Relaxed point defects in Ba6Ge2O (P21/c)

Each is one defect in a periodic cell, named by the atoms that it adds and removes. Nearby atoms may have rearranged, and its site needn't be the most stable one. Unless it was free, the lattice is the bulk crystal's, which may come from another functional.

Ba in place of one Ge atom (Ba37Ge11O6, charge -4), relaxed in r2SCAN:
54
Lattice="7.6115 8.1342 0.0059 7.6333 0 11.025 7.5897 -8.1342 -11.0132" pbc="T T T"
Ge 7.403 -4.717 -8.368
Ge 11.704 -0.665 -8.354
Ba 15.98 0.181 -8.435
Ba 10.629 -3.82 -8.137
Ba 12.855 1.69 -6.289
Ba 6.121 -2.589 -6.158
Ba 13.567 -2.518 -6.039
O 11.418 -4.133 -5.527
Ba 9.208 -5.572 -4.968
Ba 17.616 -1.659 -4.952
Ba 9.935 -1.682 -4.854
Ba 12.384 3.811 -2.972
Ba 12.211 -4.189 -2.836
Ge 7.956 -3.504 -2.786
Ge 15.509 -3.497 -2.757
Ge 18.748 0.557 -2.781
Ba 14.69 -0.23 -2.679
Ba 6.697 -0.371 -2.594
Ba 11.371 0.489 -2.115
Ba 8.707 2.436 -0.7
Ba 9.783 6.579 -0.741
Ba 16.605 -5.72 -0.606
Ba 16.584 2.38 -0.593
Ba 17.525 -1.489 -0.509
Ba 9.694 -1.758 -0.359
O 7.313 -0.084 0.073
O 15.382 -0.022 0.153
Ba 12.987 -6.656 0.53
Ba 6.05 -2.418 0.599
Ba 13.86 -2.339 0.575
Ba 5.225 1.419 0.602
Ba 6.229 5.675 0.595
Ba 13.096 1.45 0.775
Ba 8.436 0.276 2.506
Ba 16.175 0.288 2.71
Ge 15.061 3.551 2.702
Ge 3.97 -0.683 2.791
Ge 7.332 3.459 2.782
Ba 10.577 4.19 2.844
Ba 10.642 -3.732 2.91
Ge 11.666 -0.565 2.913
Ba 5.197 1.649 4.884
Ba 12.914 1.697 4.943
Ba 13.658 5.567 4.912
O 11.514 -3.984 5.459
O 11.417 4.063 5.465
Ba 10.15 -1.574 6.147
Ba 9.193 2.574 6.055
Ba 16.778 2.758 6.067
Ba 12.127 3.902 8.146
Ge 15.352 4.785 8.154
Ge 11.139 0.752 8.292
Ba 6.792 -0.173 8.353
O 15.232 8.1 10.963

Ba in place of one Ge atom (Ba37Ge11O6, charge +1, atomic moments summing to 0.8 μB), relaxed in r2SCAN:
54
Lattice="7.6115 8.1342 0.0059 7.6333 0 11.025 7.5897 -8.1342 -11.0132" pbc="T T T"
Ba 15.904 0.165 -8.447
Ge 7.363 -4.695 -8.335
Ge 11.748 -0.663 -8.347
Ba 10.611 -3.864 -8.152
Ba 12.794 1.712 -6.248
Ba 6.103 -2.558 -6.117
Ba 13.569 -2.586 -6.039
O 11.391 -4.095 -5.529
Ba 9.151 -5.504 -4.964
Ba 17.672 -1.73 -4.98
Ba 9.946 -1.605 -4.998
Ba 12.124 -4.159 -2.883
Ba 12.38 3.99 -2.947
Ge 15.466 -3.558 -2.759
Ge 7.929 -3.294 -2.825
Ge 18.657 0.624 -2.8
Ba 14.95 -0.34 -2.635
Ba 6.856 -0.172 -2.61
Ba 11.506 0.437 -2.427
Ba 9.721 6.614 -0.685
Ba 16.604 -5.718 -0.614
Ba 16.401 2.428 -0.646
Ba 17.643 -1.461 -0.451
Ba 8.738 2.464 -0.468
Ba 9.61 -1.662 -0.297
O 7.379 -0.057 0.122
O 15.4 -0.067 0.173
Ba 12.998 -6.665 0.492
Ba 6.04 -2.391 0.585
Ba 13.95 -2.293 0.561
Ba 5.212 1.375 0.633
Ba 6.21 5.63 0.605
Ba 13.071 1.42 0.805
Ge 15.179 3.595 2.641
Ba 8.352 0.225 2.669
Ba 16.229 0.357 2.69
Ge 3.916 -0.705 2.811
Ge 7.385 3.429 2.775
Ba 10.81 -3.77 2.861
Ge 11.585 -0.574 2.918
Ba 10.597 4.185 2.862
Ba 5.172 1.617 4.912
Ba 13.659 5.504 4.886
Ba 12.863 1.633 4.98
O 11.484 -4.021 5.434
O 11.42 4.037 5.483
Ba 16.73 2.827 5.965
Ba 10.029 -1.578 6.081
Ba 9.169 2.546 6.071
Ba 12.149 3.783 8.153
Ge 15.344 4.679 8.24
Ba 6.732 -0.232 8.332
Ge 11.242 0.554 8.271
O 15.218 8.122 10.983

Ba in place of one Ge atom (Ba37Ge11O6, charge -1, atomic moments summing to 0.9 μB), relaxed in r2SCAN:
54
Lattice="7.6115 8.1342 0.0059 7.6333 0 11.025 7.5897 -8.1342 -11.0132" pbc="T T T"
Ge 7.41 -4.697 -8.361
Ba 15.972 0.191 -8.429
Ge 11.702 -0.661 -8.342
Ba 10.621 -3.853 -8.167
Ba 12.853 1.661 -6.228
Ba 6.123 -2.614 -6.14
Ba 13.613 -2.554 -6.077
O 11.428 -4.128 -5.548
Ba 9.987 -1.744 -4.978
Ba 9.194 -5.586 -4.945
Ba 17.635 -1.658 -4.936
Ba 12.192 -4.216 -2.869
Ba 12.383 4.023 -2.934
Ge 15.499 -3.531 -2.767
Ge 7.962 -3.374 -2.812
Ge 18.72 0.604 -2.757
Ba 14.668 -0.319 -2.679
Ba 6.797 -0.262 -2.606
Ba 11.266 0.55 -2.453
Ba 9.721 6.601 -0.692
Ba 16.594 -5.721 -0.603
Ba 16.492 2.406 -0.629
Ba 17.541 -1.484 -0.509
Ba 8.677 2.485 -0.543
Ba 9.694 -1.695 -0.343
O 7.353 -0.057 0.074
O 15.356 -0.047 0.163
Ba 12.98 -6.657 0.54
Ba 6.098 -2.399 0.62
Ba 13.876 -2.316 0.591
Ba 5.195 1.381 0.593
Ba 6.179 5.687 0.58
Ba 13.059 1.417 0.8
Ba 8.439 0.246 2.583
Ba 16.187 0.315 2.715
Ge 7.393 3.451 2.727
Ge 15.115 3.578 2.72
Ge 3.96 -0.686 2.809
Ba 10.726 -3.778 2.897
Ba 10.623 4.212 2.888
Ge 11.665 -0.604 2.963
Ba 5.228 1.648 4.857
Ba 13.653 5.556 4.937
Ba 12.911 1.662 4.979
O 11.509 -4.001 5.47
O 11.427 4.028 5.479
Ba 10.07 -1.57 6.063
Ba 9.195 2.549 6.065
Ba 16.812 2.791 6.073
Ba 12.13 3.84 8.165
Ge 15.321 4.742 8.204
Ba 6.751 -0.187 8.336
Ge 11.203 0.603 8.283
O 15.206 8.106 10.968

Ba in place of one Ge atom (Ba37Ge11O6, charge -3, atomic moments summing to 0.4 μB), loosely relaxed in r2SCAN:
54
Lattice="7.6115 8.1342 0.0059 7.6333 0 11.025 7.5897 -8.1342 -11.0132" pbc="T T T"
Ge 7.377 -4.714 -8.403
Ge 11.739 -0.68 -8.375
Ba 15.954 0.201 -8.445
Ba 10.606 -3.844 -8.127
Ba 12.829 1.664 -6.255
Ba 6.125 -2.646 -6.14
Ba 13.602 -2.554 -6.091
O 11.448 -4.135 -5.541
Ba 9.227 -5.561 -4.953
Ba 17.618 -1.648 -4.955
Ba 9.93 -1.697 -4.935
Ba 12.214 -4.209 -2.864
Ba 12.387 3.902 -2.937
Ge 7.99 -3.458 -2.799
Ge 15.508 -3.507 -2.765
Ge 18.722 0.571 -2.763
Ba 14.726 -0.285 -2.66
Ba 6.718 -0.341 -2.596
Ba 11.332 0.45 -2.361
Ba 9.788 6.609 -0.736
Ba 16.588 -5.712 -0.597
Ba 16.524 2.371 -0.61
Ba 8.681 2.456 -0.638
Ba 17.549 -1.495 -0.493
Ba 9.668 -1.773 -0.365
O 7.323 -0.072 0.076
O 15.377 -0.057 0.182
Ba 12.964 -6.655 0.513
Ba 6.065 -2.413 0.633
Ba 13.856 -2.331 0.618
Ba 5.205 1.411 0.594
Ba 6.239 5.697 0.577
Ba 13.08 1.424 0.824
Ba 8.458 0.253 2.534
Ba 16.208 0.264 2.737
Ge 7.352 3.424 2.725
Ge 15.077 3.555 2.735
Ge 3.956 -0.656 2.801
Ba 10.676 -3.748 2.908
Ba 10.581 4.237 2.861
Ge 11.672 -0.593 2.984
Ba 5.224 1.654 4.865
Ba 13.647 5.589 4.919
Ba 12.91 1.695 4.994
O 11.5 -4.022 5.475
O 11.416 4.08 5.468
Ba 10.146 -1.582 6.121
Ba 9.202 2.574 6.061
Ba 16.763 2.816 6.077
Ba 12.124 3.921 8.151
Ge 15.323 4.808 8.191
Ba 6.783 -0.155 8.349
Ge 11.155 0.739 8.264
O 7.621 -0.021 10.952

Ba in place of one Ge atom (Ba37Ge11O6, charge +3, atomic moments summing to 0.4 μB), relaxed in r2SCAN:
54
Lattice="7.6115 8.1342 0.0059 7.6333 0 11.025 7.5897 -8.1342 -11.0132" pbc="T T T"
Ge 11.702 -0.752 -8.41
Ba 15.935 0.177 -8.41
Ge 7.415 -4.691 -8.277
Ba 10.708 -4.011 -8.214
Ba 12.749 1.646 -6.276
Ba 13.547 -2.588 -6.042
O 11.307 -4.207 -5.621
Ba 9.82 -1.831 -5.291
Ba 9.057 -5.573 -4.95
Ba 17.668 -1.722 -5.002
Ba 12.024 -4.188 -2.916
Ba 12.478 3.975 -2.942
Ge 8.089 -3.221 -2.761
Ba 11.487 0.162 -2.81
Ge 18.65 0.566 -2.783
Ge 15.383 -3.582 -2.689
Ba 15.04 -0.353 -2.595
Ba 6.869 -0.135 -2.583
Ba 9.809 6.675 -0.681
Ba 16.581 -5.776 -0.601
Ba 16.481 2.442 -0.594
Ba 8.814 2.515 -0.471
Ba 17.617 -1.46 -0.375
Ba 9.62 -1.566 -0.243
O 7.426 -0.017 0.105
O 15.426 -0.057 0.202
Ba 12.99 -6.657 0.535
Ba 13.956 -2.355 0.548
Ba 6.065 -2.381 0.605
Ba 5.297 1.409 0.602
Ba 6.296 5.718 0.581
Ba 13.051 1.378 0.744
Ba 8.334 0.279 2.739
Ba 16.14 0.348 2.723
Ge 15.146 3.586 2.667
Ge 3.937 -0.664 2.767
Ge 7.386 3.474 2.762
Ba 10.743 -3.741 2.903
Ge 11.562 -0.537 2.93
Ba 10.621 4.206 2.869
Ba 13.622 -2.515 4.879
Ba 13.711 5.533 4.894
Ba 5.128 1.583 4.953
Ba 12.818 1.706 5.003
O 11.483 -3.97 5.477
O 11.431 4.064 5.482
Ba 9.123 2.574 6.104
Ba 16.823 2.804 6.073
Ba 10.038 -1.54 6.171
Ba 12.104 3.908 8.133
Ba 6.702 -0.218 8.342
Ge 11.226 0.686 8.292
Ge 15.318 4.699 8.281
O 7.631 -0.002 10.981

Ba in place of one O atom (Ba37Ge12O5, charge +2), loosely relaxed in r2SCAN:
54
Lattice="7.6115 8.1342 0.0059 7.6333 0 11.025 7.5897 -8.1342 -11.0132" pbc="T T T"
Ge 7.26 -4.943 -8.585
Ge 11.723 -0.626 -8.418
Ba 10.449 -3.776 -8.066
Ba 16.332 0.111 -7.944
Ba 6.092 -2.738 -6.267
Ba 12.848 1.652 -6.273
Ba 13.705 -2.583 -6.246
O 11.491 -3.997 -5.512
Ba 10.079 -1.619 -4.851
Ba 9.244 2.566 -4.829
Ba 9.382 -5.561 -4.748
Ba 17.871 -1.612 -4.724
Ba 12.451 -4.228 -2.93
Ge 7.79 -3.436 -2.88
Ge 15.63 -3.324 -2.879
Ba 12.246 3.815 -2.915
Ba 6.784 -0.255 -2.663
Ba 14.492 -0.219 -2.697
Ge 11.257 0.61 -2.735
Ge 18.929 0.769 -2.556
Ba 16.623 -5.49 -0.662
Ba 16.384 2.53 -0.676
Ba 9.83 -1.482 -0.611
Ba 9 2.332 -0.562
Ba 17.551 -1.345 -0.505
Ba 9.956 6.386 -0.462
O 7.571 -0.076 -0.013
O 15.203 0.009 -0.019
Ba 13.875 -2.339 0.54
Ba 12.929 1.41 0.535
Ba 6.13 4.991 0.531
Ba 6.214 -2.453 0.566
Ba 21.797 0.164 0.593
Ba 5.235 1.24 0.572
Ba 12.034 -5.731 0.685
Ba 16.078 0.338 2.598
Ge 11.598 -0.587 2.745
Ba 8.344 0.149 2.654
Ge 14.872 3.424 2.686
Ge 7.55 3.307 2.803
Ge 4.236 -0.778 2.893
Ba 10.34 -3.602 3.04
Ba 10.786 4.183 2.953
Ba 5.29 1.673 4.79
Ba 12.918 1.533 4.883
Ba 13.753 5.394 5.005
O 11.429 -4.02 5.541
O 11.525 3.943 5.569
Ba 9.27 2.591 6.042
Ba 10.124 -1.629 6.251
Ba 6.923 -0.173 8.088
Ba 12.227 3.713 8.172
Ge 11.199 0.552 8.422
Ge 15.455 4.645 8.357

Ba in place of one O atom (Ba37Ge12O5, charge -2, atomic moments summing to 0.6 μB), loosely relaxed in r2SCAN:
54
Lattice="7.6115 8.1342 0.0059 7.6333 0 11.025 7.5897 -8.1342 -11.0132" pbc="T T T"
Ba 15.068 0.124 -10.8
Ge 7.282 -4.95 -8.614
Ge 11.759 -0.802 -8.398
Ba 10.491 -3.877 -8.079
Ba 16.225 0.19 -7.798
Ba 12.719 1.64 -6.36
Ba 13.675 -2.644 -6.084
O 3.805 -4.037 -5.483
O 11.43 -3.976 -5.463
Ba 9.997 -1.607 -4.866
Ba 9.192 -5.388 -4.849
Ba 9.184 2.666 -4.816
Ba 17.873 -1.608 -4.735
Ba 12.282 -4.22 -2.892
Ge 15.487 -3.199 -2.925
Ba 12.298 3.731 -2.92
Ge 7.787 -3.366 -2.762
Ba 14.563 -0.086 -2.714
Ge 11.249 0.576 -2.744
Ge 18.557 0.93 -2.687
Ba 6.742 -0.244 -2.582
Ge 7.954 4.726 -2.512
Ba 16.757 -5.261 -0.816
Ba 9.849 -1.469 -0.589
Ba 17.6 -1.285 -0.579
Ba 16.436 2.562 -0.605
Ba 8.995 2.339 -0.507
Ba 10.291 6.418 -0.506
O 7.607 -0.071 0.028
O 15.241 0.032 0.004
Ba 13.905 -2.385 0.507
Ba 12.342 -6.285 0.61
Ba 6.293 -2.541 0.593
Ba 5.257 1.262 0.622
Ba 13.014 1.424 0.601
Ba 6.077 5.175 0.7
Ba 16.141 0.205 2.609
Ge 11.615 -0.575 2.731
Ba 8.315 0.079 2.708
Ge 15.02 3.324 2.743
Ge 4.187 -0.837 2.8
Ge 7.376 3.194 2.889
Ba 10.561 4.228 2.934
Ba 10.466 -3.63 3.016
Ba 13.707 -2.709 4.744
Ba 13.673 5.377 4.848
Ba 12.846 1.548 4.903
Ba 5.11 1.585 4.872
O 11.458 3.904 5.464
Ba 9.189 2.606 6.116
Ba 10.058 -1.628 6.396
Ba 6.437 -0.354 8.035
Ba 12.391 3.806 8.067
Ge 11.202 0.791 8.378

Ba in place of one O atom (Ba37Ge12O5, charge -4, atomic moments summing to 0.7 μB), loosely relaxed in r2SCAN:
54
Lattice="7.6115 8.1342 0.0059 7.6333 0 11.025 7.5897 -8.1342 -11.0132" pbc="T T T"
Ba 14.399 0.552 -8.766
Ge 7.56 -4.489 -8.207
Ba 10.779 -3.593 -8.208
Ge 11.385 -0.323 -8.168
Ba 9.87 -7.53 -7.947
Ba 13.885 -2.569 -6.146
Ba 12.735 1.734 -5.893
O 11.481 -3.752 -5.546
O 11.386 4.027 -5.446
Ba 9.158 -5.278 -5.089
Ba 10.037 -1.497 -5.067
Ba 9.159 2.532 -4.879
Ba 17.799 -1.739 -4.849
Ba 12.106 -4.075 -2.988
Ge 7.808 -3.203 -2.989
Ge 15.411 -3.363 -2.916
Ge 18.41 0.918 -2.928
Ge 11.19 0.608 -2.761
Ba 14.479 -0.17 -2.694
Ba 12.221 3.881 -2.729
Ba 6.824 -0.125 -2.636
Ge 7.955 4.576 -2.578
Ba 16.178 2.515 -0.785
Ba 16.504 -5.632 -0.733
Ba 9.801 -1.536 -0.661
Ba 17.527 -1.443 -0.735
Ba 2.364 -1.447 -0.605
Ba 9.103 2.31 -0.459
O 15.102 -0.102 -0.105
O 7.674 -0.047 -0.024
Ba 19.747 1.557 -0.036
Ba 6.405 5.358 0.448
Ba 13.871 -2.551 0.517
Ba 6.272 -2.626 0.59
Ba 12.869 1.288 0.573
Ba 5.394 1.355 0.691
Ba 15.862 0.169 2.503
Ge 11.581 -0.865 2.664
Ba 8.293 -0.058 2.654
Ge 15.091 3.328 2.734
Ba 10.687 -4.105 2.792
Ge 7.425 3.212 2.795
Ba 10.551 4.467 2.884
Ge 4.942 -0.901 3
Ba 12.636 1.557 4.717
Ba 13.584 -2.551 4.973
Ba 5.297 1.752 5.011
Ba 13.775 5.162 5.078
O 11.391 3.88 5.462
Ba 9.948 -1.803 6.143
Ba 9.184 2.492 6.074
Ge 11.197 0.468 8.105
Ba 12.354 3.566 8.126
Ba 14.002 7.653 8.28

Ba in place of one O atom (Ba37Ge12O5, charge -3, atomic moments summing to 0.4 μB), relaxed in r2SCAN:
54
Lattice="7.6115 8.1342 0.0059 7.6333 0 11.025 7.5897 -8.1342 -11.0132" pbc="T T T"
Ba 14.365 0.636 -8.838
Ge 7.552 -4.43 -8.217
Ba 10.787 -3.593 -8.219
Ge 11.405 -0.353 -8.107
Ba 9.825 -7.521 -7.864
Ba 13.892 -2.566 -6.187
Ba 12.77 1.727 -5.887
O 11.48 -3.725 -5.522
O 11.349 4.035 -5.479
Ba 9.139 -5.24 -5.068
Ba 10.049 -1.503 -5.078
Ba 9.141 2.496 -4.907
Ba 12.133 -4.056 -2.997
Ge 7.661 -3.291 -2.956
Ge 15.408 -3.389 -2.926
Ge 18.418 0.943 -2.949
Ba 14.571 -0.2 -2.751
Ge 11.283 0.59 -2.757
Ba 12.062 3.95 -2.792
Ba 6.76 -0.16 -2.607
Ge 8.06 4.567 -2.558
Ba 16.203 2.512 -0.758
Ba 16.498 -5.605 -0.689
Ba 9.789 -1.535 -0.663
Ba 17.58 -1.454 -0.741
Ba 2.399 -1.386 -0.478
Ba 9.103 2.283 -0.45
O 15.102 -0.073 -0.144
O 7.653 -0.074 -0.029
Ba 19.721 1.559 -0.032
Ba 13.843 -2.528 0.471
Ba 12.87 1.296 0.519
Ba 6.466 5.389 0.455
Ba 6.262 -2.614 0.615
Ba 5.399 1.381 0.721
Ba 15.878 0.126 2.456
Ge 11.573 -0.838 2.582
Ba 8.293 -0.052 2.663
Ge 15.069 3.302 2.712
Ba 10.652 -4.112 2.811
Ge 7.433 3.193 2.802
Ba 10.559 4.408 2.873
Ge 4.903 -0.921 3.014
Ba 12.65 1.55 4.702
Ba 13.517 -2.523 4.918
Ba 5.319 1.732 5.049
Ba 13.795 5.158 5.076
O 11.42 3.838 5.439
Ba 9.192 2.488 6.094
Ba 9.894 -1.751 6.168
Ba 10.258 6.361 6.173
Ba 12.427 3.543 8.101
Ge 11.176 0.464 8.153
Ba 14.054 7.642 8.334

Ba in place of one O atom (Ba37Ge12O5, charge +3, atomic moments summing to 0.2 μB), relaxed in r2SCAN:
54
Lattice="7.6115 8.1342 0.0059 7.6333 0 11.025 7.5897 -8.1342 -11.0132" pbc="T T T"
Ge 11.941 -0.624 -8.394
Ge 7.498 -4.77 -8.307
Ba 15.858 0.169 -8.269
Ba 10.683 -3.765 -8.188
Ba 6.101 -2.648 -6.186
Ba 13.673 -2.717 -6.07
Ba 12.703 1.606 -5.995
O 11.473 -4.145 -5.567
O 3.881 -3.963 -5.27
Ba 9.275 -5.556 -4.999
Ba 10.066 -1.731 -4.841
Ba 9.236 2.498 -4.802
Ge 18.992 0.448 -3.036
Ge 15.513 -3.416 -2.87
Ba 12.329 -4.449 -2.828
Ge 7.897 -3.512 -2.792
Ge 11.295 0.565 -2.761
Ba 12.307 3.773 -2.809
Ba 6.874 -0.273 -2.659
Ba 14.536 -0.253 -2.707
Ba 17.532 -1.437 -0.736
Ba 16.667 -5.505 -0.576
Ba 9.933 -1.539 -0.576
Ba 9.063 2.28 -0.563
Ba 16.621 2.413 -0.628
Ba 9.942 6.614 -0.475
O 15.312 -0.042 -0.104
Ba 20.741 0.678 -0.085
O 7.701 -0.069 -0.004
Ba 6.267 -2.405 0.502
Ba 13.079 1.328 0.488
Ba 13.953 -2.438 0.588
Ba 5.354 1.32 0.58
Ba 6.258 5.216 0.568
Ba 11.961 -5.214 1.901
Ge 14.825 3.362 2.541
Ba 8.488 0.223 2.65
Ba 16.272 0.281 2.617
Ge 3.946 -0.749 2.703
Ge 11.73 -0.738 2.663
Ge 7.535 3.335 2.845
Ba 10.755 4.148 2.834
Ba 9.877 -3.265 3.572
Ba 12.923 1.527 4.781
Ba 5.197 1.564 4.8
Ba 13.659 5.445 4.819
O 11.478 3.981 5.465
Ba 10.085 6.368 5.942
Ba 9.311 2.54 6.1
Ba 10.303 -1.643 6.507
Ba 7 -0.387 7.929
Ba 12.312 3.83 8.098
Ge 15.557 4.605 8.387
Ge 11.311 0.679 8.488

Ge in place of one Ba atom (Ba35Ge13O6, charge -2, atomic moments summing to 0.5 μB), relaxed in r2SCAN:
54
Lattice="7.6115 8.1342 0.0059 7.6333 0 11.025 7.5897 -8.1342 -11.0132" pbc="T T T"
Ge 10.291 -7.275 -8.262
Ge 11.483 -0.611 -8.194
Ba 10.417 -3.886 -8.15
Ba 12.908 1.671 -6.234
Ba 13.55 -2.578 -6.136
O 11.339 -4.004 -5.547
Ba 17.592 -1.475 -5.51
Ba 9.133 -5.609 -5.181
Ba 9.952 -1.626 -4.888
Ba 9.188 2.519 -4.929
Ge 18.654 0.494 -2.971
Ba 12.079 -4.402 -2.925
Ba 12.21 3.818 -2.857
Ge 7.816 -3.49 -2.807
Ge 11.259 0.613 -2.775
Ge 15.313 -3.524 -2.687
Ba 14.48 -0.272 -2.698
Ba 6.719 -0.208 -2.555
Ba 17.362 -1.492 -0.695
Ba 16.638 2.404 -0.66
Ba 9.841 -1.42 -0.634
Ba 8.966 2.486 -0.576
Ba 16.426 -5.929 -0.242
O 22.567 0.024 -0.226
O 15.223 -0.003 -0.108
O 7.663 -0.002 -0.019
Ba 9.895 6.898 -0.018
Ba 13.667 -2.417 0.473
Ba 13.016 1.458 0.509
Ba 6.351 -2.533 0.573
Ba 5.335 1.511 0.66
Ba 20.593 1.456 0.768
Ba 6.328 5.912 0.778
Ba 15.921 0.112 2.604
Ge 11.604 -0.489 2.719
Ba 8.376 0.202 2.656
Ge 14.764 -4.341 2.757
Ge 4.498 -0.967 2.771
Ge 15.031 3.332 2.758
Ge 7.486 3.475 2.785
Ba 10.6 -3.734 2.925
Ba 10.781 4.038 2.863
Ba 5.209 1.641 4.803
Ba 13.537 -2.485 5.008
Ba 12.835 1.583 4.982
Ba 13.772 5.376 5.001
O 11.415 3.98 5.518
O 18.963 4.074 5.552
Ba 9.14 2.611 6.152
Ba 9.982 -1.679 6.43
Ba 11.969 3.934 8.148
Ba 6.715 -0.338 8.333
Ge 15.258 4.537 8.291
Ge 11.144 0.665 8.478

Ge in place of one Ba atom (Ba35Ge13O6, charge -4), relaxed in r2SCAN:
54
Lattice="7.6115 8.1342 0.0059 7.6333 0 11.025 7.5897 -8.1342 -11.0132" pbc="T T T"
Ge 10.296 -7.25 -8.244
Ba 10.388 -3.877 -8.209
Ge 11.473 -0.621 -8.243
Ba 12.936 1.598 -6.269
Ba 13.575 -2.534 -6.187
O 11.375 -3.979 -5.508
Ba 17.528 -1.385 -5.488
Ba 9.058 -5.588 -5.219
Ba 9.973 -1.667 -4.882
Ba 9.226 2.506 -4.938
Ge 18.669 0.513 -2.978
Ba 12.067 -4.414 -2.931
Ge 7.824 -3.473 -2.76
Ge 11.213 0.614 -2.759
Ba 12.211 3.83 -2.849
Ge 15.275 -3.541 -2.72
Ba 14.431 -0.297 -2.711
Ba 6.752 -0.195 -2.549
Ba 17.411 -1.498 -0.703
Ba 16.667 2.368 -0.671
Ba 9.84 -1.43 -0.605
Ba 8.977 2.47 -0.555
Ba 16.475 -5.826 -0.355
O 22.604 0.015 -0.242
O 15.239 0.009 -0.07
O 7.68 0.003 -0.012
Ba 9.827 6.941 0.048
Ba 13.677 -2.39 0.467
Ba 13.038 1.463 0.517
Ba 6.337 -2.511 0.576
Ba 5.283 1.548 0.66
Ba 6.263 5.787 0.71
Ba 13.087 -6.692 0.801
Ba 15.935 0.111 2.609
Ge 11.596 -0.488 2.703
Ba 8.342 0.189 2.666
Ge 14.729 -4.301 2.763
Ge 4.5 -0.954 2.791
Ge 15.025 3.35 2.771
Ge 7.524 3.462 2.776
Ba 10.609 -3.754 2.934
Ba 10.79 4.059 2.872
Ba 5.197 1.682 4.822
Ba 13.514 -2.458 5.014
Ba 12.825 1.558 4.981
Ba 13.719 5.361 5.034
O 11.422 3.885 5.482
O 11.332 -3.972 5.61
Ba 9.142 2.619 6.127
Ba 9.947 -1.704 6.446
Ba 12.032 3.863 8.18
Ba 6.709 -0.35 8.346
Ge 15.291 4.506 8.288
Ge 11.173 0.611 8.466

Ge in place of one Ba atom (Ba35Ge13O6, charge -3, atomic moments summing to 0.3 μB), relaxed in r2SCAN:
54
Lattice="7.6115 8.1342 0.0059 7.6333 0 11.025 7.5897 -8.1342 -11.0132" pbc="T T T"
Ge 10.269 -7.268 -8.225
Ba 10.405 -3.851 -8.213
Ge 11.471 -0.557 -8.12
Ba 12.958 1.687 -6.201
Ba 13.569 -2.58 -6.125
O 11.391 -4.004 -5.511
Ba 17.583 -1.493 -5.481
Ba 9.166 -5.581 -5.223
Ba 9.222 2.485 -4.954
Ba 9.991 -1.63 -4.888
Ge 18.643 0.501 -2.987
Ba 12.087 -4.426 -2.918
Ge 7.801 -3.499 -2.813
Ge 11.266 0.62 -2.755
Ba 12.175 3.853 -2.84
Ge 15.292 -3.502 -2.74
Ba 14.493 -0.26 -2.69
Ba 6.723 -0.21 -2.554
Ba 17.399 -1.513 -0.715
Ba 16.641 2.389 -0.67
Ba 9.828 -1.433 -0.644
Ba 8.954 2.471 -0.577
Ba 16.433 -5.843 -0.307
O 22.578 0.015 -0.233
O 15.208 0.002 -0.093
O 7.669 -0.013 -0.031
Ba 9.831 6.929 0.018
Ba 13.655 -2.385 0.465
Ba 13.01 1.47 0.513
Ba 6.328 -2.51 0.584
Ba 5.255 1.536 0.675
Ba 20.638 1.419 0.797
Ba 6.269 5.844 0.768
Ba 15.918 0.123 2.6
Ba 8.354 0.201 2.642
Ge 14.744 -4.32 2.734
Ge 11.597 -0.49 2.722
Ge 4.477 -0.967 2.794
Ge 15.033 3.345 2.752
Ge 7.483 3.461 2.793
Ba 10.617 -3.752 2.912
Ba 10.765 4.051 2.865
Ba 5.222 1.643 4.81
Ba 13.546 -2.477 5.012
Ba 12.828 1.59 4.977
Ba 13.756 5.364 5.012
O 11.402 3.977 5.512
O 18.972 4.083 5.547
Ba 9.158 2.602 6.157
Ba 9.964 -1.69 6.387
Ba 12.041 3.888 8.203
Ge 15.324 4.506 8.247
Ba 6.697 -0.38 8.356
Ge 11.152 0.617 8.462

Ge in place of one Ba atom (Ba35Ge13O6, charge +1, atomic moments summing to 0.2 μB), relaxed in r2SCAN:
54
Lattice="7.6115 8.1342 0.0059 7.6333 0 11.025 7.5897 -8.1342 -11.0132" pbc="T T T"
Ba 16.012 0.014 -8.475
Ge 7.272 -4.984 -8.231
Ba 10.449 -3.46 -8.108
Ge 11.736 0.044 -7.594
Ge 13.671 1.435 -6.438
Ba 6.059 -2.727 -6.092
Ba 13.58 -2.468 -6.11
O 11.354 -3.884 -5.54
Ba 8.982 -5.459 -5.092
Ba 17.655 -1.638 -5.009
Ba 9.296 2.546 -4.859
Ba 10.09 -1.496 -4.705
Ba 12.343 3.535 -3.216
Ba 12.06 -4.272 -2.931
Ba 14.22 0 -2.943
Ge 18.769 0.678 -2.923
Ge 15.289 -3.346 -2.848
Ge 7.858 -3.485 -2.629
Ba 6.836 -0.297 -2.556
Ge 11.058 0.539 -2.294
Ba 17.247 -1.424 -0.912
Ba 9.812 6.632 -0.693
Ba 16.536 -5.613 -0.604
Ba 16.6 2.355 -0.587
Ba 8.925 2.366 -0.534
Ba 9.798 -1.605 -0.234
O 15.14 0.093 -0.185
O 7.583 8.042 -0.034
O 7.531 -0.058 0.122
Ba 6.266 5.589 0.448
Ba 6.202 -2.456 0.606
Ba 13.923 -2.36 0.576
Ba 5.288 1.429 0.616
Ba 12.973 1.408 0.573
Ba 20.633 1.344 0.711
Ba 16.132 0.256 2.619
Ba 8.409 0.258 2.713
Ge 15.154 3.468 2.729
Ge 4.041 -0.717 2.766
Ge 11.703 -0.716 2.818
Ge 7.447 3.562 2.774
Ba 10.701 4.223 2.916
Ba 11.019 -4.348 3.157
Ba 5.134 1.705 4.797
Ba 12.907 1.568 4.911
Ba 13.733 5.469 4.939
O 11.398 4.13 5.521
O 11.189 -3.755 5.655
Ba 10.019 -1.55 6.101
Ba 9.143 2.654 6.117
Ba 12.185 3.833 8.129
Ba 6.747 -0.231 8.338
Ge 11.233 0.679 8.345
Ge 15.383 4.619 8.312
